Relaxed structures: I4/mcm Mo5Si3(110) on Fm-3m La(111)

4 cells of Mo5Si3(110) on 11 of La(111), with [001] along [2-31]; the film is strained by +2.2% and −3.5% in the plane and +0.8% along its normal. The learned potential PET-MAD placed the film on the substrate, for up to three pairs of terminations. DFT then relaxed up to 6 Å on each side of the interface, with the rest of the substrate held and the rest of the film rigid, and the same atoms of each slab alone.

The interface (44 La, 80 Mo and 48 Si atoms), relaxed in r2SCAN+rVV10:
172
Lattice="-1.8578 9.6535 0 -13.0047 -3.2178 0 0 0 38.4" pbc="T T F"
La -11.143 -0.01 7.285
La -7.428 -0.01 7.285
La -3.712 -0.01 7.285
La -13.001 3.208 7.285
La -9.286 3.208 7.285
La -5.57 3.208 7.285
La -1.854 3.208 7.285
La -14.859 6.426 7.285
La -11.143 6.426 7.285
La -7.428 6.426 7.285
La -3.712 6.426 7.285
La -11.14 -2.156 10.08
La -12.998 1.062 10.08
La -9.283 1.062 10.08
La -5.567 1.062 10.08
La -1.851 1.062 10.08
La -11.14 4.279 10.08
La -7.425 4.28 10.08
La -3.709 4.279 10.08
La -9.283 7.497 10.08
La -5.567 7.497 10.08
La -1.851 7.497 10.08
La -3.687 0.541 13.046
La -5.817 3.298 13.099
La -12.954 3.549 13.125
La -9.371 3.462 13.084
La -1.887 3.85 13.124
La -3.825 6.711 13.11
La -11.152 6.91 13.105
La -12.988 -3.17 13.204
La -7.355 0.203 13.437
La -7.469 6.674 13.415
La -11.291 0.134 13.541
La -4.602 8.357 16.138
La -1.576 2.265 16.185
La -8.172 2.449 16.225
La -4.353 4.601 16.166
La -10.912 5.006 16.161
La -1.776 6.072 16.179
La -8.43 -1.138 16.282
La -13.832 6.531 16.534
La -5.129 1.043 16.645
La -11.59 1.642 16.7
La -7.556 5.862 16.681
Si -12.183 -0.714 18.103
Si -6.143 3.41 18.09
Si -13.023 4.154 18.061
Si -7.033 8.234 18.115
Si -2.193 0.545 18.872
Si -10.014 6.248 18.913
Si -9.184 1.296 18.957
Si -3.098 5.395 18.987
Mo -9.975 -1.389 19.09
Mo -7.362 -0.708 19.104
Mo -3.876 2.698 19.113
Mo -1.358 3.36 19.076
Mo -10.837 3.452 19.135
Mo -8.351 4.093 19.132
Mo -4.826 7.436 19.077
Mo -2.304 8.096 19.076
Mo -12.343 5.689 19.942
Mo -12.906 -2.168 19.998
Mo -4.452 0.044 20.037
Mo -6.842 1.868 19.958
Mo -13.774 2.692 19.974
Mo -5.417 4.873 19.993
Mo -11.454 0.808 20.062
Mo -7.757 6.725 20.068
Mo -2.411 1.74 21.348
Si -10.882 -1.572 21.392
Si -6.473 -0.546 21.405
Si -13.461 0.232 21.406
Mo -8.905 0.164 21.385
Mo -9.37 2.545 21.383
Si -4.857 2.477 21.402
Si -11.809 3.29 21.419
Si -7.389 4.249 21.422
Mo -2.873 4.191 21.391
Mo -9.832 4.999 21.374
Si -14.339 5.071 21.383
Mo -3.318 6.581 21.386
Si -5.74 7.306 21.406
Mo -10.303 7.373 21.371
Mo -3.782 9.025 21.352
Mo -12.881 -2.102 22.749
Mo -11.438 0.778 22.75
Mo -6.846 1.922 22.748
Mo -13.812 2.731 22.739
Mo -5.385 4.82 22.745
Mo -12.358 5.618 22.743
Mo -4.461 -0.012 22.753
Mo -7.765 6.759 22.753
Si -2.168 0.555 23.653
Si -9.139 1.352 23.67
Si -3.096 5.384 23.675
Si -10.067 6.189 23.665
Mo -9.957 -1.382 23.791
Mo -7.385 -0.73 23.788
Mo -3.919 2.64 23.791
Mo -1.347 3.292 23.788
Mo -10.886 3.444 23.791
Mo -8.314 4.097 23.788
Mo -4.848 7.467 23.791
Mo -2.276 8.119 23.788
Si -12.156 -0.652 24.813
Si -5.654 0.956 24.801
Si -12.621 1.761 24.801
Si -6.118 3.371 24.813
Si -13.085 4.175 24.813
Si -6.583 5.783 24.801
Si -13.55 6.588 24.801
Si -7.047 8.197 24.813
Mo -3.458 0.228 25.826
Mo -0.883 0.878 25.826
Mo -10.425 1.032 25.826
Mo -7.85 1.682 25.826
Mo -4.387 5.054 25.826
Mo -1.812 5.705 25.826
Mo -11.354 5.859 25.826
Mo -8.779 6.509 25.826
Si -8.67 -1.055 25.95
Si -2.632 2.967 25.95
Si -9.599 3.771 25.95
Si -3.561 7.794 25.95
Mo -10.969 -1.626 26.853
Mo -6.374 -0.485 26.855
Mo -13.341 0.32 26.855
Mo -4.931 2.396 26.853
Mo -11.898 3.201 26.853
Mo -7.303 4.342 26.855
Mo -14.27 5.147 26.855
Mo -5.86 7.223 26.853
Si -12.962 -2.188 28.209
Mo -8.893 0.136 28.222
Si -4.379 0.079 28.211
Si -11.346 0.883 28.211
Si -6.925 1.835 28.209
Mo -2.414 1.771 28.219
Si -13.891 2.639 28.209
Mo -9.381 2.576 28.219
Mo -2.855 4.158 28.222
Si -5.308 4.905 28.211
Mo -9.822 4.963 28.222
Si -12.275 5.71 28.211
Mo -3.343 6.598 28.219
Si -7.853 6.661 28.209
Mo -10.31 7.403 28.219
Mo -3.784 8.985 28.222
Mo -10.99 -1.512 29.634
Mo -6.352 -0.599 29.63
Mo -13.318 0.206 29.63
Mo -4.952 2.51 29.634
Mo -11.919 3.315 29.634
Mo -7.28 4.228 29.63
Mo -14.247 5.032 29.63
Mo -5.881 7.337 29.634
Mo -3.452 0.261 30.525
Mo -0.877 0.83 30.524
Mo -10.419 1.066 30.525
Mo -7.844 1.635 30.524
Mo -4.381 5.088 30.525
Mo -1.806 5.657 30.524
Mo -11.348 5.892 30.525
Mo -8.773 6.462 30.524
Si -8.667 -1.068 30.611
Si -2.629 2.954 30.611
Si -9.596 3.759 30.611
Si -3.558 7.781 30.611
Si -5.646 0.951 31.498
Si -12.613 1.755 31.498
Si -6.575 5.777 31.498
Si -13.542 6.582 31.498

The strained slab of I4/mcm Mo5Si3(110) alone (80 Mo and 48 Si atoms), relaxed in r2SCAN+rVV10:
128
Lattice="-1.8578 9.6535 0 -13.0047 -3.2178 0 0 0 26.88" pbc="T T F"
Si -12.237 -0.631 6.728
Si -6.199 3.392 6.728
Si -13.165 4.196 6.728
Si -7.128 8.219 6.728
Si -2.251 0.576 7.593
Si -9.218 1.381 7.593
Si -3.18 5.403 7.593
Si -10.147 6.207 7.593
Mo -10.071 -1.343 7.754
Mo -7.437 -0.722 7.754
Mo -4.032 2.679 7.754
Mo -1.398 3.3 7.754
Mo -10.999 3.483 7.754
Mo -8.366 4.104 7.754
Mo -4.961 7.506 7.754
Mo -2.327 8.127 7.754
Mo -12.918 -2.186 8.612
Mo -4.59 0.121 8.612
Mo -11.556 0.926 8.612
Mo -6.88 1.836 8.612
Mo -13.847 2.641 8.612
Mo -5.518 4.948 8.612
Mo -12.485 5.753 8.612
Mo -7.809 6.663 8.612
Si -10.957 -1.489 10.042
Si -6.549 -0.576 10.041
Si -13.516 0.229 10.041
Mo -8.98 0.194 10.008
Mo -2.489 1.763 10.008
Si -4.92 2.533 10.042
Mo -9.456 2.567 10.008
Si -11.886 3.337 10.042
Mo -2.942 4.216 10.008
Si -7.478 4.251 10.041
Mo -9.909 5.021 10.008
Si -14.445 5.056 10.041
Mo -3.418 6.59 10.008
Mo -10.385 7.394 10.008
Si -5.848 7.36 10.042
Mo -3.871 9.043 10.008
Mo -12.962 -2.077 11.368
Mo -4.545 0.012 11.368
Mo -11.512 0.816 11.368
Mo -6.924 1.945 11.368
Mo -13.891 2.75 11.368
Mo -5.474 4.839 11.368
Mo -12.441 5.643 11.368
Mo -7.853 6.772 11.368
Si -2.251 0.576 12.296
Si -9.218 1.38 12.296
Si -3.18 5.403 12.296
Si -10.147 6.207 12.296
Mo -10.039 -1.359 12.421
Mo -7.467 -0.707 12.418
Mo -4.002 2.663 12.421
Mo -1.429 3.316 12.418
Mo -10.968 3.468 12.421
Mo -8.396 4.12 12.418
Mo -4.93 7.49 12.421
Mo -2.358 8.142 12.418
Si -12.238 -0.628 13.442
Si -5.736 0.98 13.43
Si -12.703 1.784 13.43
Si -6.2 3.394 13.442
Si -13.167 4.198 13.442
Si -6.665 5.807 13.43
Si -13.632 6.611 13.43
Si -7.129 8.221 13.442
Mo -3.54 0.251 14.455
Mo -0.965 0.901 14.455
Mo -10.507 1.055 14.455
Mo -7.932 1.706 14.455
Mo -4.469 5.078 14.455
Mo -1.894 5.728 14.455
Mo -11.436 5.882 14.455
Mo -8.861 6.532 14.455
Si -8.753 -1.032 14.579
Si -2.715 2.99 14.579
Si -9.682 3.795 14.579
Si -3.644 7.817 14.579
Mo -11.051 -1.603 15.482
Mo -6.456 -0.461 15.484
Mo -13.423 0.343 15.484
Mo -5.013 2.42 15.482
Mo -11.98 3.224 15.482
Mo -7.385 4.365 15.484
Mo -14.352 5.17 15.484
Mo -5.942 7.246 15.482
Si -13.045 -2.164 16.839
Si -4.461 0.102 16.84
Si -11.428 0.906 16.84
Mo -2.496 1.795 16.848
Si -7.007 1.858 16.839
Mo -9.463 2.599 16.848
Si -13.974 2.663 16.839
Si -5.39 4.929 16.84
Si -12.357 5.733 16.84
Mo -3.425 6.622 16.848
Si -7.936 6.685 16.839
Mo -10.392 7.426 16.848
Mo -8.975 0.159 16.851
Mo -2.938 4.182 16.851
Mo -9.904 4.986 16.851
Mo -3.866 9.009 16.851
Mo -11.072 -1.489 18.263
Mo -6.434 -0.575 18.259
Mo -13.401 0.229 18.259
Mo -5.034 2.534 18.263
Mo -12.001 3.338 18.263
Mo -7.363 4.251 18.259
Mo -14.329 5.056 18.259
Mo -5.963 7.36 18.263
Si -8.749 -1.045 19.24
Mo -3.534 0.285 19.154
Mo -0.96 0.854 19.153
Mo -10.501 1.089 19.154
Mo -7.926 1.658 19.153
Si -2.711 2.978 19.24
Si -9.678 3.782 19.24
Mo -4.463 5.111 19.154
Mo -1.889 5.681 19.153
Mo -11.43 5.916 19.154
Mo -8.855 6.485 19.153
Si -3.64 7.804 19.24
Si -5.729 0.974 20.128
Si -12.695 1.779 20.128
Si -6.657 5.801 20.128
Si -13.624 6.605 20.128

The interface (44 La, 80 Mo and 48 Si atoms), relaxed in r2SCAN+rVV10:
172
Lattice="-1.8578 9.6535 0 -13.0047 -3.2178 0 0 0 38.4" pbc="T T F"
La -11.143 -0.01 7.388
La -7.428 -0.01 7.388
La -3.712 -0.01 7.388
La -13.001 3.208 7.388
La -9.286 3.208 7.388
La -5.57 3.208 7.388
La -1.854 3.208 7.388
La -14.859 6.426 7.388
La -11.143 6.426 7.388
La -7.428 6.426 7.388
La -3.712 6.426 7.388
La -11.14 -2.156 10.183
La -12.998 1.062 10.183
La -9.283 1.062 10.183
La -5.567 1.062 10.183
La -1.851 1.062 10.183
La -11.14 4.279 10.183
La -7.425 4.28 10.183
La -3.709 4.279 10.183
La -9.283 7.497 10.183
La -5.567 7.497 10.183
La -1.851 7.497 10.183
La -5.528 3.264 13.111
La -11.032 6.553 13.119
La -7.483 -0.182 13.157
La -3.511 -0.005 13.224
La -1.55 3.023 13.179
La -12.995 3.104 13.211
La -8.916 3.169 13.18
La -3.432 6.419 13.209
La -10.994 0.38 13.251
La -14.761 6.427 13.306
La -7.458 6.461 13.462
La -10.689 -1.618 15.849
La -10.868 4.038 15.762
La -3.621 4.216 15.823
La -4.947 7.55 15.842
La -5.291 0.771 15.947
La -13.253 1.158 16.52
La -8.467 1.397 16.53
La -1.439 1.128 16.622
La -7.135 4.462 16.556
La -14.211 4.809 16.599
La -9.175 7.188 16.637
Si -4.8 5.298 18.447
Si -11.745 6.046 18.352
Si -3.815 0.375 18.516
Si -10.841 1.195 18.467
Mo -11.648 -1.489 18.584
Mo -9.023 -0.863 18.615
Mo -5.591 2.548 18.58
Mo -3.069 3.108 18.584
Mo -12.594 3.323 18.648
Mo -9.999 3.9 18.554
Mo -6.544 7.386 18.594
Mo -3.955 7.959 18.594
Mo -6.233 -0.162 19.34
Mo -2.413 5.832 19.347
Mo -13.176 0.613 19.51
Mo -8.501 1.827 19.52
Mo -14.083 5.561 19.544
Mo -1.512 0.964 19.589
Mo -7.129 4.724 19.558
Mo -9.426 6.543 19.553
Mo -10.104 -2.414 20.822
Mo -4.562 4.071 20.842
Mo -11.553 4.863 20.82
Si -12.503 -1.657 20.903
Mo -3.627 -0.754 20.881
Si -8.138 -0.685 20.902
Mo -10.559 0.047 20.858
Mo -4.106 1.606 20.864
Si -6.495 2.318 20.891
Mo -11.104 2.399 20.856
Si -13.53 3.143 20.91
Si -2.173 3.364 20.896
Si -9.151 4.113 20.886
Mo -5.032 6.431 20.858
Si -7.438 7.231 20.885
Si -3.074 8.1 20.887
Mo -6.157 -0.145 22.21
Mo -13.135 0.646 22.192
Mo -1.559 0.996 22.195
Mo -8.529 1.807 22.195
Mo -7.101 4.678 22.188
Mo -14.069 5.493 22.2
Mo -2.505 5.809 22.208
Mo -9.448 6.616 22.197
Si -10.83 1.222 23.143
Si -4.794 5.239 23.14
Si -11.758 6.051 23.126
Si -3.866 0.431 23.15
Mo -11.647 -1.52 23.264
Mo -9.073 -0.86 23.268
Mo -5.622 2.519 23.267
Mo -3.035 3.157 23.272
Mo -12.582 3.31 23.265
Mo -10.007 3.977 23.262
Mo -6.547 7.322 23.266
Mo -3.964 7.997 23.27
Si -6.881 -1.588 24.276
Si -0.379 0.021 24.264
Si -7.346 0.825 24.264
Si -0.843 2.435 24.276
Si -7.81 3.239 24.276
Si -1.308 4.847 24.264
Si -8.275 5.652 24.264
Si -1.772 7.262 24.276
Mo -5.15 0.096 25.289
Mo -2.575 0.747 25.288
Mo -12.117 0.901 25.289
Mo -9.541 1.551 25.288
Mo -6.079 4.923 25.289
Mo -3.504 5.573 25.288
Mo -13.046 5.728 25.289
Mo -10.47 6.378 25.288
Si -10.362 -1.187 25.413
Si -4.324 2.836 25.413
Si -11.291 3.64 25.413
Si -5.253 7.662 25.413
Mo -12.66 -1.758 26.306
Mo -8.067 -0.615 26.308
Mo -6.622 2.264 26.306
Mo -13.589 3.069 26.306
Mo -2.029 3.407 26.308
Mo -8.996 4.211 26.308
Mo -7.551 7.091 26.306
Mo -2.958 8.234 26.308
Mo -10.14 -2.392 27.68
Mo -3.622 -0.787 27.68
Si -6.066 -0.11 27.692
Mo -10.588 0.017 27.68
Si -13.033 0.695 27.692
Si -1.656 0.952 27.691
Mo -4.102 1.631 27.68
Si -8.623 1.757 27.691
Mo -11.069 2.435 27.68
Mo -4.551 4.039 27.68
Si -6.995 4.717 27.692
Mo -11.517 4.844 27.68
Si -13.962 5.522 27.692
Si -2.585 5.779 27.691
Mo -5.031 6.457 27.68
Si -9.552 6.583 27.691
Mo -12.629 -1.749 29.091
Mo -8.095 -0.625 29.091
Mo -6.591 2.273 29.091
Mo -13.558 3.078 29.091
Mo -2.057 3.397 29.091
Mo -9.024 4.201 29.091
Mo -7.52 7.1 29.091
Mo -2.986 8.224 29.091
Si -10.36 -1.19 30.089
Mo -5.142 0.086 30.057
Mo -2.572 0.75 30.06
Mo -12.109 0.89 30.057
Mo -9.539 1.555 30.06
Si -4.322 2.833 30.089
Si -11.289 3.637 30.089
Mo -6.071 4.912 30.057
Mo -3.501 5.577 30.06
Mo -13.038 5.717 30.057
Mo -10.468 6.381 30.06
Si -5.251 7.659 30.089
Si -6.881 -1.589 31.128
Si -0.371 0.02 31.109
Si -7.338 0.825 31.109
Si -0.843 2.434 31.128
Si -7.81 3.238 31.128
Si -1.3 4.847 31.109
Si -8.267 5.652 31.109
Si -1.772 7.261 31.128

The strained slab of I4/mcm Mo5Si3(110) alone (80 Mo and 48 Si atoms), relaxed in r2SCAN+rVV10:
128
Lattice="-1.8578 9.6535 0 -13.0047 -3.2178 0 0 0 25.92" pbc="T T F"
Si -3.853 0.426 6.58
Si -10.819 1.231 6.58
Si -4.783 5.253 6.58
Si -11.748 6.058 6.581
Mo -11.554 -1.446 6.8
Mo -9.159 -0.919 6.8
Mo -5.517 2.575 6.8
Mo -3.122 3.103 6.8
Mo -12.481 3.381 6.8
Mo -10.085 3.908 6.8
Mo -6.446 7.402 6.8
Mo -4.05 7.93 6.8
Mo -6.175 -0.115 7.663
Mo -13.142 0.69 7.663
Mo -1.53 0.968 7.663
Mo -8.496 1.773 7.663
Mo -7.105 4.711 7.663
Mo -14.071 5.516 7.663
Mo -2.46 5.795 7.663
Mo -9.426 6.6 7.663
Mo -10.132 -2.409 9.033
Si -12.552 -1.663 9.049
Mo -3.612 -0.761 9.033
Si -8.158 -0.701 9.048
Mo -10.579 0.044 9.033
Mo -4.094 1.613 9.033
Mo -11.06 2.418 9.033
Si -6.514 2.359 9.049
Si -13.481 3.164 9.048
Si -2.12 3.321 9.048
Si -9.087 4.126 9.049
Mo -4.541 4.066 9.033
Mo -11.508 4.87 9.033
Mo -5.023 6.44 9.033
Si -7.443 7.186 9.049
Si -3.049 8.148 9.048
Mo -6.154 -0.139 10.374
Mo -13.121 0.665 10.374
Mo -1.552 0.993 10.373
Mo -8.519 1.797 10.374
Mo -7.083 4.688 10.374
Mo -14.05 5.492 10.374
Mo -2.481 5.819 10.373
Mo -9.448 6.624 10.373
Si -3.853 0.426 11.318
Si -10.82 1.231 11.318
Si -4.782 5.253 11.318
Si -11.749 6.057 11.318
Mo -11.65 -1.509 11.438
Mo -9.062 -0.857 11.437
Mo -5.612 2.513 11.438
Mo -3.024 3.165 11.436
Mo -12.579 3.318 11.438
Mo -9.991 3.97 11.437
Mo -6.541 7.34 11.438
Mo -3.953 7.992 11.436
Si -0.371 0.024 12.443
Si -7.338 0.829 12.443
Si -1.3 4.851 12.443
Si -8.266 5.656 12.443
Si -6.873 -1.584 12.455
Si -0.835 2.439 12.455
Si -7.802 3.243 12.455
Si -1.764 7.265 12.455
Mo -5.142 0.1 13.468
Mo -2.567 0.75 13.468
Mo -12.109 0.905 13.468
Mo -9.533 1.555 13.468
Mo -6.071 4.927 13.468
Mo -3.495 5.577 13.468
Mo -13.037 5.731 13.468
Mo -10.462 6.382 13.468
Si -10.354 -1.183 13.592
Si -4.316 2.839 13.592
Si -11.283 3.644 13.592
Si -5.245 7.666 13.592
Mo -12.652 -1.754 14.486
Mo -8.059 -0.612 14.487
Mo -6.614 2.268 14.486
Mo -13.581 3.072 14.486
Mo -2.021 3.411 14.487
Mo -8.988 4.215 14.487
Mo -7.543 7.095 14.486
Mo -2.95 8.237 14.487
Mo -10.132 -2.388 15.86
Mo -3.613 -0.784 15.86
Si -6.058 -0.106 15.871
Mo -10.58 0.021 15.86
Si -13.025 0.698 15.871
Si -1.648 0.956 15.871
Mo -4.094 1.634 15.86
Si -8.615 1.76 15.871
Mo -11.061 2.439 15.86
Mo -4.542 4.043 15.86
Si -6.987 4.721 15.871
Mo -11.509 4.847 15.86
Si -13.954 5.525 15.871
Si -2.577 5.783 15.871
Mo -5.023 6.461 15.86
Si -9.544 6.587 15.871
Mo -12.621 -1.745 17.271
Mo -8.087 -0.622 17.271
Mo -6.583 2.277 17.271
Mo -13.55 3.081 17.271
Mo -2.049 3.401 17.271
Mo -9.016 4.205 17.271
Mo -7.512 7.104 17.271
Mo -2.978 8.227 17.271
Mo -5.134 0.089 18.236
Mo -2.564 0.754 18.239
Mo -12.101 0.894 18.236
Mo -9.531 1.558 18.239
Mo -6.063 4.916 18.236
Mo -3.493 5.58 18.239
Mo -13.03 5.721 18.236
Mo -10.46 6.385 18.239
Si -10.352 -1.186 18.268
Si -4.314 2.836 18.268
Si -11.281 3.641 18.268
Si -5.243 7.663 18.268
Si -6.873 -1.585 19.308
Si -0.363 0.024 19.289
Si -7.33 0.829 19.289
Si -0.835 2.437 19.308
Si -7.802 3.242 19.308
Si -1.292 4.851 19.289
Si -8.259 5.655 19.289
Si -1.764 7.264 19.308

The interface (44 La, 80 Mo and 48 Si atoms), relaxed in r2SCAN+rVV10:
172
Lattice="-1.8578 9.6535 0 -13.0047 -3.2178 0 0 0 38.4" pbc="T T F"
La -11.143 -0.01 7.349
La -7.428 -0.01 7.349
La -3.712 -0.01 7.349
La -13.001 3.208 7.349
La -9.286 3.208 7.349
La -5.57 3.208 7.349
La -1.854 3.208 7.349
La -14.859 6.426 7.349
La -11.143 6.426 7.349
La -7.428 6.426 7.349
La -3.712 6.426 7.349
La -11.14 -2.156 10.144
La -12.998 1.062 10.144
La -9.283 1.062 10.144
La -5.567 1.062 10.144
La -1.851 1.062 10.144
La -11.14 4.279 10.144
La -7.425 4.28 10.144
La -3.709 4.279 10.144
La -9.283 7.497 10.144
La -5.567 7.497 10.144
La -1.851 7.497 10.144
La -7.554 2.208 13.082
La -12.827 5.541 13.145
La -5.41 5.546 13.08
La -13.104 -0.874 13.168
La -9.672 -0.927 13.164
La -5.554 -0.885 13.198
La -4.013 2.395 13.173
La -9.402 5.396 13.193
La -1.967 5.501 13.163
La -11.196 2.274 13.255
La -3.957 8.674 13.328
La -7.836 -1.277 15.736
La -7.228 5.747 15.756
La -14.505 6.051 15.785
La -2.087 2.263 15.866
La -13.136 2.472 15.966
La -9.255 2.244 16.241
La -3.689 5.852 16.643
La -5.61 2.577 16.658
La -11.501 -0.513 16.845
La -4.271 -0.816 16.912
La -10.788 5.351 16.894
Si -1.082 3.764 18.33
Si -8.079 4.471 18.339
Si -8.486 6.99 18.274
Si -7.034 -0.204 18.38
Si -0.672 1.248 18.359
Si -1.487 6.181 18.519
Si -2.136 8.494 18.486
Si -7.622 2.105 18.622
Si -4.549 4.143 19.441
Mo -6.292 6.19 19.443
Mo -11.406 -2.656 19.504
Mo -8.861 -1.947 19.481
Mo -2.844 2.05 19.478
Mo -12.292 2.195 19.488
Si -10.548 0.122 19.558
Mo -5.328 1.396 19.592
Mo -9.824 2.871 19.555
Si -11.572 4.944 19.619
Mo -3.77 6.862 19.616
Si -3.582 -0.7 19.66
Mo -12.871 -0.455 20.441
Mo -9.237 5.518 20.442
Mo -5.907 -1.27 20.463
Mo -6.829 3.603 20.523
Mo -2.272 4.681 20.503
Mo -1.334 -0.106 20.553
Mo -8.295 0.646 20.561
Mo -13.823 4.381 20.556
Si -7.223 6.05 21.848
Si -12.312 -2.77 21.887
Si -7.916 -1.821 21.863
Mo -10.345 -1.082 21.882
Mo -3.858 0.521 21.914
Si -6.279 1.213 21.92
Mo -10.827 1.31 21.884
Si -13.248 2.008 21.873
Si -1.883 2.252 21.86
Si -8.857 3.049 21.896
Mo -4.313 2.955 21.867
Mo -11.285 3.74 21.9
Mo -4.794 5.324 21.87
Mo -11.756 6.149 21.898
Si -2.825 7.052 21.922
Mo -5.253 7.753 21.922
Mo -5.924 -1.267 23.242
Mo -12.884 -0.449 23.241
Mo -9.222 5.518 23.235
Mo -1.318 -0.103 23.254
Mo -8.293 0.683 23.263
Mo -6.853 3.575 23.257
Mo -13.815 4.374 23.26
Mo -2.249 4.707 23.253
Si -3.623 -0.686 24.166
Si -10.59 0.118 24.166
Si -4.552 4.141 24.166
Si -11.519 4.945 24.166
Mo -11.411 -2.622 24.291
Mo -8.839 -1.969 24.288
Mo -5.373 1.401 24.291
Mo -2.801 2.053 24.288
Mo -12.34 2.205 24.291
Mo -9.768 2.857 24.288
Mo -6.302 6.227 24.291
Mo -3.73 6.88 24.288
Si -7.108 -0.283 25.3
Si -0.605 1.327 25.313
Si -7.572 2.131 25.313
Si -1.07 3.739 25.3
Si -8.037 4.544 25.3
Si -1.534 6.153 25.313
Si -8.501 6.958 25.313
Si -1.999 8.566 25.3
Mo -4.912 -1.011 26.326
Mo -2.334 -0.36 26.326
Mo -11.879 -0.206 26.326
Mo -9.301 0.444 26.326
Mo -5.841 3.816 26.326
Mo -3.263 4.466 26.326
Mo -12.808 4.621 26.326
Mo -10.229 5.271 26.326
Si -10.125 -2.292 26.418
Si -4.087 1.73 26.418
Si -11.054 2.535 26.418
Si -5.016 6.557 26.418
Mo -12.422 -2.856 27.354
Mo -7.828 -1.733 27.355
Mo -6.384 1.166 27.354
Mo -13.351 1.971 27.354
Mo -1.79 2.29 27.355
Mo -8.757 3.094 27.355
Mo -7.313 5.993 27.354
Mo -2.719 7.116 27.355
Si -5.842 -1.157 28.706
Mo -10.362 -1.105 28.721
Si -12.809 -0.353 28.706
Si -1.405 -0.209 28.705
Mo -3.854 0.539 28.718
Si -8.371 0.596 28.705
Mo -10.82 1.344 28.718
Mo -4.324 2.917 28.721
Mo -11.291 3.722 28.721
Si -6.771 3.669 28.706
Si -13.738 4.474 28.706
Si -2.333 4.618 28.705
Si -9.3 5.423 28.705
Mo -4.783 5.366 28.718
Mo -11.749 6.17 28.718
Mo -5.253 7.744 28.721
Mo -12.396 -2.804 30.079
Mo -7.851 -1.786 30.079
Mo -6.358 1.218 30.079
Mo -13.325 2.022 30.079
Mo -1.813 2.237 30.079
Mo -8.78 3.041 30.079
Mo -7.287 6.045 30.079
Mo -2.742 7.064 30.079
Mo -4.828 -0.936 30.933
Mo -2.413 -0.447 30.932
Mo -11.795 -0.132 30.933
Mo -9.38 0.357 30.932
Mo -5.757 3.89 30.933
Mo -3.342 4.38 30.932
Mo -12.724 4.695 30.933
Mo -10.309 5.184 30.932
Si -10.12 -2.304 31.144
Si -4.082 1.719 31.144
Si -11.049 2.523 31.144
Si -5.011 6.546 31.144

The strained slab of I4/mcm Mo5Si3(110) alone (80 Mo and 48 Si atoms), relaxed in r2SCAN+rVV10:
128
Lattice="-1.8578 9.6535 0 -13.0047 -3.2178 0 0 0 25.92" pbc="T T F"
Si -13.22 -1.243 6.686
Si -6.718 0.366 6.691
Si -13.685 1.17 6.691
Si -7.183 2.779 6.686
Si -14.149 3.583 6.686
Si -7.647 5.192 6.691
Si -14.614 5.997 6.691
Si -8.111 7.606 6.686
Si -3.234 -0.037 7.618
Si -10.201 0.768 7.618
Si -4.163 4.79 7.618
Si -11.13 5.594 7.618
Mo -11.017 -1.991 7.715
Mo -8.457 -1.301 7.714
Mo -4.979 2.031 7.715
Mo -2.419 2.722 7.714
Mo -11.946 2.836 7.715
Mo -9.386 3.526 7.714
Mo -5.908 6.858 7.715
Mo -3.348 7.549 7.714
Mo -5.497 -0.595 8.71
Mo -12.464 0.21 8.711
Mo -0.972 0.522 8.711
Mo -7.939 1.326 8.711
Mo -6.426 4.232 8.71
Mo -13.393 5.036 8.711
Mo -1.901 5.348 8.711
Mo -8.867 6.153 8.711
Mo -9.963 -0.419 10.038
Mo -3.474 1.15 10.038
Mo -10.441 1.955 10.038
Mo -3.925 3.603 10.038
Mo -10.892 4.407 10.038
Mo -4.403 5.977 10.038
Mo -11.37 6.781 10.038
Mo -4.854 8.43 10.038
Si -11.927 -2.15 10.057
Si -7.547 -1.142 10.056
Si -5.889 1.873 10.057
Si -12.856 2.677 10.057
Si -1.509 2.881 10.056
Si -8.476 3.685 10.056
Si -6.818 6.7 10.057
Si -2.438 7.708 10.056
Mo -5.541 -0.611 11.422
Mo -12.508 0.194 11.422
Mo -0.929 0.537 11.421
Mo -7.896 1.342 11.421
Mo -6.47 4.216 11.422
Mo -13.437 5.021 11.422
Mo -1.858 5.364 11.421
Mo -8.824 6.168 11.421
Si -3.235 -0.037 12.331
Si -10.202 0.768 12.331
Si -4.164 4.79 12.331
Si -11.131 5.595 12.331
Mo -11.023 -1.972 12.456
Mo -8.451 -1.32 12.453
Mo -4.985 2.05 12.456
Mo -2.413 2.703 12.453
Mo -11.952 2.855 12.456
Mo -9.38 3.507 12.453
Mo -5.914 6.877 12.456
Mo -3.342 7.529 12.453
Si -13.222 -1.242 13.477
Si -6.72 0.367 13.465
Si -13.687 1.171 13.465
Si -7.184 2.781 13.477
Si -14.151 3.585 13.477
Si -7.649 5.193 13.465
Si -14.616 5.998 13.465
Si -8.113 7.608 13.477
Mo -4.524 -0.361 14.491
Mo -1.946 0.289 14.491
Mo -11.491 0.444 14.491
Mo -8.913 1.094 14.491
Mo -5.453 4.466 14.491
Mo -2.875 5.116 14.491
Mo -12.42 5.27 14.491
Mo -9.842 5.921 14.491
Si -9.737 -1.642 14.583
Si -3.699 2.38 14.583
Si -10.666 3.184 14.583
Si -4.628 7.207 14.583
Mo -12.034 -2.206 15.519
Mo -7.44 -1.083 15.52
Mo -5.996 1.816 15.519
Mo -12.963 2.621 15.519
Mo -1.402 2.939 15.52
Mo -8.369 3.744 15.52
Mo -6.925 6.643 15.519
Mo -2.331 7.766 15.52
Mo -9.974 -0.455 16.885
Si -5.454 -0.508 16.87
Si -12.421 0.297 16.87
Si -1.017 0.441 16.869
Si -7.983 1.246 16.869
Mo -3.466 1.189 16.883
Mo -10.433 1.993 16.883
Mo -3.937 3.567 16.885
Si -6.383 4.319 16.87
Mo -10.903 4.371 16.885
Si -13.35 5.123 16.87
Si -1.945 5.268 16.869
Mo -4.395 6.015 16.883
Si -8.912 6.072 16.869
Mo -11.361 6.82 16.883
Mo -4.865 8.394 16.885
Mo -12.008 -2.155 18.244
Mo -7.463 -1.136 18.244
Mo -5.97 1.868 18.244
Mo -12.937 2.672 18.244
Mo -1.425 2.886 18.244
Mo -8.392 3.691 18.244
Mo -6.899 6.694 18.244
Mo -2.354 7.713 18.244
Mo -4.44 -0.287 19.098
Mo -2.025 0.203 19.097
Mo -11.407 0.518 19.098
Mo -8.992 1.007 19.097
Mo -5.369 4.54 19.098
Mo -2.954 5.029 19.097
Mo -12.336 5.345 19.098
Mo -9.921 5.834 19.097
Si -9.732 -1.654 19.309
Si -3.694 2.368 19.309
Si -10.661 3.173 19.309
Si -4.623 7.195 19.309
